Relaxed crystal structures

Ba6CeO8 (Fm-3m), relaxed in HSE06:
{"group": "Fm-3m", "cell": {"a": 10.888}, "sites": [["Ba", "24d", 0, 0.25, 0.25], ["Ce", "4a", 0, 0, 0], ["O", "8c", 0.25, 0.25, 0.25], ["O", "24e", 0.2083, 0, 0]]}

BaCeN2 (P63/mmc), relaxed in HSE06:
{"group": "P6_3/mmc", "cell": {"a": 3.637, "c": 12.606}, "sites": [["Ba", "2d", "1/3", "2/3", 0.75], ["Ce", "2a", 0, 0, 0], ["N", "4f", "1/3", "2/3", 0.0959]]}

Ba2CePtO6 (Fm-3m), relaxed in HSE06:
{"group": "Fm-3m", "cell": {"a": 8.393}, "sites": [["Ba", "8c", 0.25, 0.25, 0.25], ["Ce", "4a", 0, 0, 0], ["Pt", "4b", 0.5, 0.5, 0.5], ["O", "24e", 0.2611, 0, 0]]}

Ba2CePdO6 (Fm-3m), relaxed in HSE06:
{"group": "Fm-3m", "cell": {"a": 8.361}, "sites": [["Ba", "8c", 0.25, 0.25, 0.25], ["Ce", "4a", 0, 0, 0], ["Pd", "4b", 0.5, 0.5, 0.5], ["O", "24e", 0.2616, 0, 0]]}

Ba3CeNi2O9 (P63/mmc), relaxed in HSE06:
{"group": "P6_3/mmc", "cell": {"a": 5.761, "c": 14.174}, "sites": [["Ba", "2b", 0, 0, 0.25], ["Ba", "4f", "1/3", "2/3", 0.9036], ["Ce", "2a", 0, 0, 0], ["Ni", "4f", "1/3", "2/3", 0.1631], ["O", "6h", 0.4744, 0.9488, 0.25], ["O", "12k", 0.1786, 0.3572, 0.4109]]}

Ba2CeTaO5N (I4mm), relaxed in HSE06:
{"group": "I4mm", "cell": {"a": 6.001, "c": 8.659}, "sites": [["Ba", "4b", 0, 0.5, 0.25], ["Ce", "2a", 0, 0, 0.0096], ["Ta", "2a", 0, 0, 0.4946], ["N", "2a", 0, 0, 0.2774], ["O", "2a", 0, 0, 0.7658], ["O", "8c", 0.2657, 0.2657, 0.025]]}
